Relaxed structures from a DFT study of these cases:
- C on Si's site with added H near the interface of SiO2 on the polar faces of 4H-SiC
- C on Si's site near the interface of SiO2 on the polar faces of 4H-SiC

They can include metastable forms and reference structures, such as a clean host or a free molecule. Learned potentials proposed many of the starting structures, and made any amorphous part.

A periodic cell (C92H9O63Si119, net moment 1 μB), relaxed in r2SCAN:
283
Lattice="11.0972 0 0 -0.4268 11.089 0 -0.8096 0.6209 25.9901" pbc="T T T"
C 4.06 4.641 0.505
C 4.933 1.639 0.643
C 3.168 7.632 0.623
C 7.959 1.049 0.734
C 0.971 5.309 0.728
C 6.156 6.87 0.699
C 8.275 9.034 0.7
C 10.848 0.118 0.76
C 1.884 2.389 0.758
C 10.011 3.06 0.783
C 7.031 3.899 0.777
C 9.183 6.075 0.814
C 0.182 8.295 0.801
C 5.302 9.822 0.781
C 2.316 10.567 0.754
Si 3.625 2.905 1.231
Si 2.753 5.861 1.17
Si 6.594 2.184 1.345
Si 5.736 5.138 1.295
Si 4.875 8.092 1.331
Si 1.894 8.825 1.341
Si 7.032 10.329 1.267
Si 1.457 0.667 1.376
Si 0.604 3.586 1.382
Si 8.736 4.326 1.39
Si -0.226 6.593 1.437
Si 7.852 7.329 1.351
Si 9.983 9.505 1.376
Si 4.032 11.049 1.358
Si 9.632 1.373 1.491
C 2.75 5.854 3.128
C 6.592 2.163 3.233
C 3.619 2.909 3.16
C 5.726 5.122 3.197
C 7.873 7.327 3.235
C 4.877 8.081 3.217
C 1.904 8.812 3.231
C 7.034 10.321 3.189
C 4.033 11.045 3.238
C 1.466 0.674 3.257
C 9.601 1.398 3.325
C 0.618 3.618 3.261
C 8.733 4.367 3.263
C -0.223 6.581 3.293
C 10.001 9.527 3.26
Si 3.181 1.19 3.85
Si 5.308 3.398 3.844
Si 2.34 4.137 3.822
Si 4.447 6.352 3.829
Si 6.59 8.58 3.837
Si 6.17 0.44 3.855
Si 0.21 1.904 3.918
Si 8.297 2.642 3.888
Si 10.443 4.852 3.893
Si 7.435 5.604 3.859
Si 1.495 7.081 3.856
Si 9.577 7.811 3.895
Si 3.605 9.315 3.864
Si 0.62 10.031 3.883
Si 8.729 10.76 3.893
C 6.17 0.431 5.745
C 3.179 1.188 5.749
C 5.31 3.396 5.748
C 2.342 4.142 5.737
C 4.452 6.359 5.738
C 6.589 8.578 5.738
C 0.203 1.907 5.792
C 8.297 2.642 5.769
C 10.44 4.858 5.773
C 7.436 5.606 5.754
C 1.49 7.082 5.757
C 9.575 7.813 5.783
C 3.606 9.316 5.76
C 0.626 10.032 5.784
C 8.733 10.766 5.771
Si 1.482 0.677 6.404
Si 9.583 1.407 6.384
Si 6.584 2.151 6.376
Si 3.608 2.905 6.386
Si 0.64 3.639 6.384
Si 8.725 4.37 6.377
Si 5.724 5.127 6.377
Si 2.762 5.859 6.398
Si -0.222 6.586 6.381
Si 7.85 7.335 6.382
Si 4.884 8.085 6.379
Si 1.915 8.801 6.407
Si 10.012 9.539 6.404
Si 7.025 10.295 6.382
Si 4.031 11.046 6.375
C 1.48 0.675 8.294
C 9.586 1.407 8.256
C 6.579 2.146 8.259
C 3.605 2.899 8.283
C 0.646 3.64 8.263
C 8.726 4.369 8.255
C 5.714 5.135 8.268
C 2.762 5.862 8.305
C -0.222 6.589 8.259
C 7.834 7.34 8.271
C 4.891 8.107 8.28
C 1.924 8.793 8.312
C 10.015 9.539 8.289
C 7.034 10.308 8.26
C 4.025 11.053 8.259
Si 6.985 3.876 8.845
Si 9.146 6.125 8.84
Si 7.883 0.942 8.909
Si 4.877 1.673 8.935
Si 1.906 2.406 8.93
Si 10.041 3.121 8.855
Si 4.022 4.612 8.934
Si 1.05 5.358 8.923
Si 6.113 6.864 8.945
Si 0.206 8.303 8.913
Si 8.292 9.059 8.906
Si 5.323 9.851 8.881
Si 2.339 10.531 8.919
Si -0.663 11.272 8.912
Si 3.235 7.575 8.972
C 10.052 3.109 10.716
C 6.975 3.86 10.694
C 9.112 6.135 10.688
C 5.365 10.004 10.728
C 7.903 0.964 10.82
C 1.898 2.401 10.839
C 4.013 4.59 10.84
C 1.035 5.346 10.832
C 0.232 8.282 10.802
C 8.29 9.051 10.8
C 2.342 10.52 10.807
C -0.669 11.269 10.805
C 4.871 1.688 10.866
C 5.994 6.867 10.897
C 3.351 7.527 10.933
Si 8.72 4.359 11.115
H 5.136 8.992 11.095
Si 1.472 0.661 11.417
Si 5.737 5.064 11.421
Si -0.281 6.562 11.412
Si 7.807 7.317 11.406
Si 1.959 8.782 11.442
Si 10.024 9.532 11.405
Si 7.044 10.331 11.418
Si 9.597 1.438 11.458
Si 6.603 2.173 11.455
Si 3.586 2.897 11.513
Si 0.599 3.619 11.468
Si 2.754 5.813 11.491
Si 4.028 11.045 11.462
C 4.766 7.525 11.651
C 8.727 4.317 12.838
C 4.877 7.933 13.214
C 1.469 0.652 13.274
C 5.803 5.03 13.291
C -0.305 6.516 13.314
C 7.885 7.243 13.28
C 1.863 8.771 13.301
C 10.007 9.537 13.277
C 7.005 10.258 13.3
C 9.575 1.431 13.44
C 6.612 2.149 13.392
C 0.549 3.603 13.424
C 2.752 5.816 13.391
C 4.02 10.948 13.382
C 3.571 2.889 13.48
Si 7.618 5.41 13.81
Si 8.345 2.856 13.895
Si 10.18 4.773 13.869
Si 4.529 6.234 13.92
Si 1.401 7.048 13.913
Si 9.571 7.795 13.855
Si 6.625 8.487 13.879
Si 0.61 10.022 13.897
Si 8.709 10.751 13.928
Si 6.161 0.397 13.96
Si 3.16 1.109 13.967
Si 0.216 1.848 14.003
Si 5.338 3.372 13.986
Si 3.564 9.157 13.952
Si 2.226 4.157 14.071
C 8.705 4.388 15.164
H 1.229 7.146 15.358
O 9.465 7.918 15.483
O 6.897 8.541 15.532
O 0.67 10.184 15.545
O 6.046 0.401 15.578
O 2.961 0.986 15.6
O 5.5 3.594 15.618
O 4.791 6.144 15.553
O 3.421 8.851 15.58
O 8.674 10.488 15.559
O 0.427 1.635 15.663
O 1.974 4.442 15.689
Si 8.391 8.974 16.108
Si 1.53 0.521 16.228
H 8.684 4.43 16.249
Si 5.183 4.897 16.529
Si 6.211 0.71 17.142
H 10.396 1.721 17.107
Si 2.393 5.116 17.112
O 2.443 6.733 17.084
Si 3.113 8.216 17.066
O 7.434 1.752 17.309
O 3.877 4.557 17.421
O 4.872 1.41 17.748
O 6.273 5.271 17.658
O 8.659 8.922 17.676
O 4.555 8.139 17.778
O 1.217 11.499 17.83
O 6.074 10.367 17.863
O 9.998 1.492 17.959
O 2.133 9.122 17.992
Si 8.589 2.126 18.378
O 1.501 4.579 18.351
O 8.716 3.748 18.504
Si 5.571 9.032 18.644
O 8.936 6.453 18.687
Si 8.365 7.954 18.931
Si 1.492 10.297 18.912
Si 4.553 2.186 19.141
O 6.756 8.025 19.085
O 2.994 2.587 19.279
Si 5.882 5.01 19.252
O 5.499 3.449 19.391
Si 8.698 5.048 19.474
O 0.077 9.956 19.607
Si 1.886 3.686 19.665
H 4.826 5.893 19.736
O 8.136 1.437 19.772
O 4.837 9.527 19.98
O 7.227 5.198 20.136
O 0.532 2.974 20.201
O 9.052 8.565 20.246
O 2.5 10.636 20.157
O 4.959 1.141 20.297
O 9.8 4.842 20.631
Si 4.05 10.741 20.672
Si -0.998 9.668 20.781
O 2.437 4.628 20.895
Si 8.666 1.141 21.264
Si -0.519 3.58 21.292
O 9.262 10.968 21.266
O 9.52 2.449 21.721
O 1.053 6.684 21.753
O -0.226 9.017 22.05
O 7.353 0.899 22.204
Si 1.646 5.233 22.182
O 4.516 10.646 22.223
O 0.4 4.206 22.497
Si 0.199 7.636 22.748
Si 5.617 11.51 23.062
O 9.967 6.802 23.201
O 2.522 5.499 23.518
O 5.213 1.566 23.815
O 1.147 7.924 24.036
O 8.831 4.472 24.1
O 4.127 3.707 24.228
O 9.763 2.044 24.319
O 5.076 6 24.309
O 3.937 8.194 24.268
O 6.678 8.252 24.279
O 2.384 10.126 24.332
O 8.705 10.387 24.33
O 6.154 10.656 24.312
O -0.003 11.249 24.33
O 2.62 1.595 24.366
Si 9.591 5.888 24.473
Si 3.68 5.179 24.61
Si 4.08 2.208 24.746
Si 5.32 7.522 24.821
Si 2.44 8.57 24.763
Si 7.315 9.677 24.837
Si 1.497 11.33 24.902
Si 9.63 11.636 24.886
Si 8.795 3.134 25.045
O 7.44 2.154 25.324
O -0.093 5.676 25.287
O 8.551 6.777 25.355
H 0.992 3.021 25.652
H 6.253 4.511 25.672
H -0.647 8.867 25.696
H 4.46 10.453 25.678

A periodic cell (C92H9O63Si119, net moment 1 μB), relaxed in r2SCAN:
283
Lattice="11.0972 0 0 -0.4268 11.089 0 -0.8096 0.6209 25.9901" pbc="T T T"
C 4.059 4.634 0.489
C 4.929 1.634 0.632
C 3.17 7.623 0.612
C 10.849 0.109 0.748
C 7.959 1.039 0.719
C 1.884 2.38 0.744
C 0.97 5.298 0.711
C 6.158 6.861 0.682
C 8.275 9.024 0.686
C 2.315 10.558 0.741
C 10.012 3.049 0.769
C 7.032 3.887 0.759
C 9.181 6.063 0.799
C 0.181 8.286 0.785
C 5.302 9.815 0.764
Si 3.623 2.897 1.218
Si 2.752 5.851 1.152
Si 6.594 2.173 1.331
Si 5.738 5.127 1.275
Si 7.853 7.318 1.334
Si 4.877 8.083 1.313
Si 1.893 8.815 1.324
Si 7.032 10.32 1.251
Si 4.032 11.042 1.343
Si 1.457 0.659 1.363
Si 0.603 3.576 1.368
Si 8.736 4.314 1.375
Si -0.227 6.582 1.418
Si 9.981 9.496 1.361
Si 9.631 1.362 1.479
C 3.618 2.897 3.147
C 2.748 5.84 3.107
C 1.467 0.667 3.244
C 6.594 2.149 3.219
C 0.617 3.607 3.248
C 8.735 4.353 3.248
C 5.729 5.108 3.175
C 7.876 7.316 3.216
C 4.878 8.07 3.196
C 1.902 8.803 3.212
C 9.999 9.519 3.243
C 7.034 10.311 3.172
C 4.034 11.036 3.222
C 9.601 1.386 3.316
C -0.223 6.569 3.272
Si 6.171 0.427 3.844
Si 3.183 1.177 3.84
Si 5.309 3.384 3.826
Si 2.339 4.122 3.806
Si 7.437 5.592 3.837
Si 4.447 6.336 3.799
Si 1.495 7.069 3.834
Si 6.594 8.57 3.812
Si 3.604 9.306 3.84
Si 0.209 1.893 3.908
Si 8.297 2.63 3.877
Si 10.444 4.842 3.879
Si 9.582 7.802 3.872
Si 0.617 10.025 3.864
Si 8.726 10.749 3.883
C 6.171 0.416 5.739
C 3.183 1.171 5.744
C 5.312 3.377 5.729
C 2.342 4.121 5.72
C 7.441 5.595 5.73
C 4.452 6.337 5.699
C 1.492 7.071 5.733
C 6.594 8.565 5.708
C 3.605 9.304 5.73
C 0.199 1.896 5.786
C 8.296 2.631 5.761
C 10.442 4.848 5.76
C 9.586 7.806 5.756
C 0.62 10.029 5.759
C 8.726 10.754 5.766
Si 5.727 5.109 6.341
Si 7.865 7.328 6.344
Si 4.885 8.065 6.322
Si 1.482 0.667 6.393
Si 9.577 1.395 6.381
Si 6.585 2.137 6.37
Si 3.613 2.889 6.376
Si 0.639 3.628 6.375
Si 8.726 4.361 6.366
Si 2.763 5.84 6.362
Si -0.218 6.577 6.364
Si 1.908 8.798 6.369
Si 10.012 9.53 6.39
Si 7.017 10.275 6.378
Si 4.036 11.023 6.37
C 8.727 4.363 8.246
C 5.724 5.112 8.225
C -0.216 6.584 8.246
C 7.862 7.337 8.221
C 4.888 8.063 8.195
C 1.481 0.67 8.285
C 9.574 1.393 8.257
C 6.581 2.13 8.258
C 3.616 2.881 8.28
C 0.643 3.631 8.257
C 2.761 5.839 8.262
C 1.911 8.798 8.259
C 10.016 9.534 8.28
C 7.017 10.277 8.271
C 4.035 11.016 8.269
Si 6.987 3.868 8.838
Si 9.153 6.122 8.829
Si 6.154 6.843 8.845
Si 7.868 0.912 8.914
Si 4.885 1.64 8.935
Si 1.91 2.402 8.92
Si 10.035 3.112 8.851
Si 4.035 4.606 8.908
Si 1.057 5.354 8.907
Si 3.205 7.569 8.868
Si 0.211 8.301 8.899
Si 8.299 9.046 8.898
Si 5.307 9.765 8.879
Si 2.335 10.521 8.907
Si -0.663 11.268 8.905
C 10.042 3.107 10.715
C 6.961 3.891 10.695
C 9.119 6.147 10.685
C 7.847 0.896 10.831
C 1.907 2.411 10.827
C 4.038 4.593 10.82
C 1.075 5.377 10.82
C 6.021 6.971 10.76
C 3.393 7.619 10.786
C 0.247 8.293 10.795
C 8.313 9.049 10.799
C 5.265 9.576 10.799
C 2.328 10.526 10.8
C -0.666 11.278 10.797
C 4.889 1.6 10.868
C 4.896 8.051 10.991
Si 8.718 4.372 11.113
Si 1.474 0.677 11.411
Si 5.731 5.157 11.403
Si -0.262 6.576 11.403
Si 7.816 7.343 11.41
Si 1.979 8.798 11.43
Si 10.039 9.543 11.398
Si 9.576 1.419 11.455
Si 6.595 2.169 11.454
Si 3.606 2.879 11.5
Si 0.613 3.637 11.458
Si 2.826 5.877 11.457
Si 6.991 10.216 11.458
Si 4.027 10.919 11.489
H 4.942 8.15 12.683
C 8.733 4.351 12.838
C 1.48 0.679 13.267
C 5.805 5.108 13.299
C -0.283 6.54 13.305
C 7.882 7.291 13.326
C 1.909 8.796 13.316
C 10.024 9.56 13.263
C 9.585 1.457 13.433
C 6.619 2.18 13.383
C 0.569 3.633 13.413
C 2.802 5.871 13.369
C 7.017 10.266 13.363
C 4.02 10.966 13.422
C 3.586 2.919 13.46
Si 7.633 5.448 13.822
C 4.926 8.078 13.802
Si 8.355 2.885 13.889
Si 10.196 4.799 13.861
Si 1.429 7.073 13.907
Si 9.602 7.823 13.86
Si 0.624 10.045 13.886
Si 8.739 10.782 13.937
Si 6.167 0.43 13.98
Si 3.167 1.147 13.964
Si 0.231 1.877 13.999
Si 5.348 3.413 13.967
Si 2.255 4.2 14.042
Si 4.549 6.293 14.035
Si 6.685 8.541 14.112
Si 3.534 9.241 14.179
C 8.722 4.408 15.163
H 1.277 7.128 15.357
O 9.605 7.969 15.495
O 0.653 10.218 15.533
O 6.054 0.45 15.599
O 2.961 1.024 15.597
O 5.512 3.564 15.607
O 8.793 10.547 15.575
O 0.441 1.665 15.663
O 2.012 4.473 15.664
O 4.745 6.063 15.651
O 7.084 8.591 15.72
O 3.186 9.028 15.783
Si 1.537 0.538 16.23
H 8.706 4.444 16.249
Si 8.593 9.044 16.184
Si 5.169 4.81 16.582
H 10.4 1.763 17.087
Si 2.398 5.09 17.123
O 2.449 6.708 17.145
Si 6.212 0.779 17.16
Si 3.028 8.229 17.197
O 7.453 1.8 17.323
O 3.857 4.471 17.465
O 6.267 5.187 17.699
O 4.888 1.515 17.758
O 4.521 8.187 17.807
O 8.872 8.995 17.751
O 1.249 11.465 17.829
O 10.022 1.541 17.95
O 6.046 10.437 17.889
O 2.022 9.024 18.186
O 1.474 4.53 18.33
Si 8.614 2.164 18.389
O 8.734 3.785 18.532
Si 5.574 9.076 18.637
O 8.956 6.498 18.714
Si 8.419 8.013 18.953
O 6.805 8.095 18.995
Si 1.457 10.314 18.983
Si 4.543 2.213 19.186
O 2.971 2.562 19.331
Si 5.88 5.022 19.305
O 5.451 3.485 19.529
Si 8.709 5.091 19.495
Si 1.861 3.676 19.67
H 4.848 5.956 19.742
O 0.031 10.076 19.689
O 8.166 1.454 19.776
O 4.859 9.524 20.004
O 0.506 2.979 20.223
O 7.238 5.235 20.16
O 2.5 10.654 20.198
O 4.979 1.125 20.289
O 9.032 8.601 20.316
O 9.813 4.889 20.651
Si 4.057 10.737 20.686
O 2.413 4.652 20.873
Si 10.07 9.717 20.854
Si 8.649 1.185 21.289
Si -0.531 3.613 21.31
O 9.23 11.004 21.355
O 9.487 2.504 21.74
O 1.045 6.711 21.747
O -0.234 9.044 22.096
O 7.325 0.95 22.208
Si 1.641 5.259 22.171
O 4.513 10.652 22.239
O 0.401 4.231 22.508
Si 0.189 7.645 22.757
Si 5.612 11.523 23.07
O 9.959 6.801 23.193
O 2.531 5.525 23.497
O 5.21 1.569 23.831
O 1.139 7.913 24.047
O 8.83 4.46 24.085
O 4.098 3.702 24.206
O 9.768 2.032 24.307
O 5.082 5.988 24.297
O 3.935 8.18 24.255
O 6.676 8.248 24.261
O 2.385 10.115 24.32
O 8.709 10.374 24.321
O 6.163 10.658 24.306
O -0.003 11.234 24.318
O 2.612 1.585 24.355
Si 9.587 5.877 24.459
Si 3.677 5.18 24.593
Si 4.064 2.208 24.741
Si 5.321 7.512 24.804
Si 2.441 8.56 24.755
Si 7.317 9.669 24.824
Si 1.496 11.317 24.889
Si 9.631 11.624 24.874
Si 8.798 3.122 25.032
O 7.445 2.141 25.311
O -0.097 5.661 25.272
O 8.544 6.762 25.34
H 0.991 3.013 25.639
H 6.257 4.494 25.655
H -0.651 8.859 25.68
H 4.46 10.448 25.662

A periodic cell (C92H9O63Si119, charge +1), relaxed in r2SCAN:
283
Lattice="11.0972 0 0 -0.4268 11.089 0 -0.8096 0.6209 25.9901" pbc="T T T"
C 4.061 4.641 0.505
C 4.933 1.639 0.642
C 3.169 7.632 0.623
C 7.959 1.049 0.734
C 0.971 5.309 0.728
C 6.157 6.87 0.699
C 8.276 9.034 0.701
C 10.849 0.118 0.761
C 1.884 2.388 0.758
C 10.011 3.059 0.783
C 7.032 3.899 0.778
C 9.183 6.075 0.814
C 0.183 8.295 0.802
C 5.302 9.822 0.781
C 2.316 10.567 0.754
Si 3.626 2.905 1.226
Si 2.753 5.861 1.165
Si 6.594 2.183 1.342
Si 5.736 5.138 1.291
Si 7.852 7.328 1.348
Si 4.876 8.092 1.327
Si 1.895 8.825 1.337
Si 7.033 10.328 1.263
Si 1.457 0.666 1.373
Si 0.604 3.586 1.378
Si 8.736 4.326 1.387
Si -0.226 6.593 1.435
Si 9.983 9.505 1.373
Si 4.032 11.05 1.355
Si 9.632 1.372 1.488
C 2.749 5.853 3.128
C 6.592 2.163 3.234
C 3.618 2.909 3.161
C 5.726 5.122 3.198
C 7.873 7.327 3.236
C 4.877 8.081 3.217
C 1.904 8.812 3.232
C 7.035 10.321 3.189
C 4.033 11.045 3.238
C 1.466 0.674 3.258
C 9.602 1.398 3.327
C 0.618 3.618 3.262
C 8.733 4.367 3.265
C -0.223 6.581 3.294
C 10.001 9.526 3.262
Si 6.171 0.44 3.85
Si 3.181 1.189 3.845
Si 5.308 3.398 3.838
Si 2.34 4.137 3.817
Si 4.446 6.352 3.822
Si 6.591 8.58 3.83
Si 0.21 1.904 3.914
Si 8.297 2.642 3.884
Si 10.443 4.852 3.89
Si 7.435 5.604 3.854
Si 1.495 7.081 3.852
Si 9.577 7.811 3.891
Si 3.605 9.316 3.858
Si 0.621 10.031 3.88
Si 8.73 10.76 3.889
C 6.17 0.432 5.747
C 3.178 1.188 5.75
C 5.309 3.396 5.749
C 2.342 4.141 5.738
C 4.451 6.36 5.738
C 6.59 8.579 5.738
C 0.204 1.907 5.794
C 8.297 2.642 5.77
C 10.44 4.858 5.775
C 7.436 5.605 5.756
C 1.49 7.082 5.758
C 9.574 7.812 5.786
C 3.606 9.317 5.761
C 0.627 10.031 5.787
C 8.734 10.766 5.772
Si 1.482 0.676 6.4
Si 9.583 1.407 6.379
Si 6.584 2.152 6.371
Si 3.608 2.904 6.379
Si 0.64 3.639 6.379
Si 8.725 4.37 6.372
Si 5.723 5.126 6.367
Si 2.761 5.858 6.388
Si -0.223 6.585 6.377
Si 7.848 7.335 6.376
Si 4.885 8.087 6.364
Si 1.916 8.799 6.401
Si 10.011 9.538 6.4
Si 7.026 10.297 6.375
Si 4.031 11.048 6.368
C 1.48 0.673 8.297
C 9.587 1.407 8.257
C 6.579 2.148 8.261
C 3.604 2.897 8.285
C 0.647 3.641 8.266
C 8.725 4.37 8.257
C 5.711 5.133 8.269
C 2.762 5.859 8.306
C -0.223 6.588 8.262
C 7.829 7.339 8.278
C 4.891 8.109 8.276
C 1.926 8.79 8.319
C 10.014 9.537 8.292
C 7.036 10.31 8.261
C 4.025 11.054 8.259
Si 6.986 3.878 8.838
Si 9.145 6.124 8.838
Si 7.885 0.946 8.904
Si 4.877 1.674 8.93
Si 1.905 2.404 8.927
Si 10.041 3.121 8.852
Si 4.019 4.606 8.925
Si 1.049 5.359 8.916
Si 6.105 6.859 8.921
Si 3.239 7.568 8.948
Si 0.204 8.302 8.912
Si 8.292 9.06 8.902
Si 5.324 9.856 8.864
Si 2.339 10.53 8.915
Si -0.664 11.271 8.91
C 10.054 3.113 10.718
C 6.973 3.876 10.694
C 9.11 6.136 10.691
C 5.369 10.016 10.725
C 7.901 0.972 10.821
C 1.897 2.397 10.841
C 4.01 4.586 10.842
C 1.042 5.357 10.835
C 0.232 8.28 10.805
C 8.284 9.048 10.801
C 2.344 10.512 10.808
C -0.672 11.267 10.807
C 4.872 1.687 10.868
C 5.961 6.904 10.906
C 3.396 7.542 10.94
Si 8.724 4.361 11.119
H 5.155 9.005 11.074
Si 1.467 0.657 11.42
Si 5.724 5.043 11.428
Si -0.284 6.565 11.418
Si 7.819 7.318 11.418
Si 10.023 9.532 11.409
Si 7.052 10.34 11.422
Si 9.598 1.44 11.463
Si 6.599 2.176 11.462
Si 3.581 2.886 11.519
Si 0.601 3.615 11.474
Si 2.753 5.788 11.505
Si 1.944 8.788 11.455
Si 4.022 11.049 11.467
C 4.773 7.569 11.621
C 8.725 4.312 12.842
C 4.872 7.93 13.149
C 1.467 0.649 13.275
C 5.801 5.028 13.288
C -0.307 6.512 13.319
C 7.888 7.234 13.283
C 1.851 8.767 13.306
C 10.002 9.534 13.28
C 6.998 10.253 13.3
C 9.572 1.427 13.445
C 6.61 2.147 13.397
C 0.548 3.601 13.427
C 2.754 5.813 13.397
C 4.02 10.94 13.383
C 3.57 2.886 13.487
Si 7.623 5.403 13.819
Si 8.345 2.851 13.903
Si 10.178 4.768 13.876
Si 4.525 6.213 13.927
Si 1.392 7.045 13.924
Si 9.573 7.793 13.866
Si 6.642 8.481 13.877
Si 3.544 9.158 13.95
Si 0.6 10.025 13.906
Si 8.706 10.748 13.938
Si 6.159 0.394 13.97
Si 3.155 1.102 13.977
Si 0.214 1.845 14.009
Si 5.336 3.366 13.997
Si 2.221 4.149 14.086
C 8.701 4.385 15.17
H 1.23 7.14 15.368
O 4.812 6.176 15.542
O 9.458 7.914 15.489
O 6.89 8.533 15.523
O 0.664 10.185 15.55
O 6.041 0.4 15.582
O 2.96 0.976 15.604
O 5.503 3.62 15.619
O 3.435 8.829 15.566
O 8.663 10.48 15.563
O 0.433 1.638 15.664
O 1.965 4.45 15.693
Si 8.383 8.969 16.12
Si 1.526 0.521 16.241
H 8.678 4.428 16.256
Si 5.189 4.923 16.537
H 10.407 1.75 17.129
Si 2.386 5.125 17.121
O 2.437 6.742 17.074
Si 3.118 8.22 17.071
Si 6.216 0.704 17.151
O 7.439 1.747 17.303
O 3.876 4.581 17.407
O 6.276 5.296 17.661
O 8.649 8.916 17.683
O 4.875 1.4 17.75
O 4.562 8.136 17.771
O 1.21 11.505 17.838
O 6.085 10.356 17.856
O 9.997 1.49 17.964
O 2.144 9.141 17.98
Si 8.587 2.125 18.383
O 1.5 4.585 18.355
O 8.712 3.748 18.496
Si 5.573 9.03 18.65
O 8.936 6.45 18.687
Si 8.362 7.947 18.944
Si 1.491 10.301 18.92
Si 4.556 2.187 19.14
O 6.752 8.02 19.096
O 3 2.597 19.263
Si 5.888 5.013 19.259
O 5.508 3.45 19.364
Si 8.703 5.044 19.476
O 0.077 9.944 19.602
Si 1.888 3.687 19.67
H 4.826 5.888 19.745
O 8.129 1.435 19.773
O 4.827 9.535 19.971
O 7.233 5.194 20.14
O 0.538 2.968 20.201
O 2.497 10.643 20.161
O 4.956 1.148 20.302
O 9.051 8.562 20.252
O 9.81 4.837 20.625
Si 4.048 10.747 20.677
Si -0.996 9.666 20.785
O 2.441 4.629 20.896
Si 8.666 1.139 21.266
Si -0.514 3.575 21.294
O 9.265 10.969 21.261
O 9.521 2.448 21.718
O 1.053 6.683 21.752
O -0.222 9.018 22.051
O 7.355 0.895 22.206
Si 1.647 5.233 22.184
O 4.52 10.643 22.224
O 0.404 4.202 22.497
Si 0.2 7.635 22.749
Si 5.62 11.509 23.065
O 9.967 6.802 23.2
O 2.523 5.501 23.519
O 5.213 1.564 23.814
O 1.147 7.923 24.038
O 8.829 4.473 24.101
O 4.128 3.707 24.228
O 9.762 2.043 24.318
O 5.079 5.999 24.311
O 3.938 8.193 24.268
O 6.681 8.25 24.279
O 2.386 10.126 24.332
O 8.707 10.385 24.33
O 6.154 10.655 24.317
O -0.003 11.248 24.33
O 2.62 1.596 24.366
Si 9.59 5.888 24.471
Si 3.682 5.179 24.608
Si 4.08 2.207 24.742
Si 5.322 7.521 24.818
Si 2.442 8.569 24.76
Si 7.317 9.675 24.835
Si 1.498 11.329 24.899
Si 9.63 11.636 24.883
Si 8.794 3.133 25.043
O 7.439 2.153 25.325
O -0.094 5.674 25.288
O 8.553 6.778 25.357
H 0.992 3.02 25.653
H 6.253 4.51 25.673
H -0.647 8.866 25.697
H 4.46 10.453 25.679
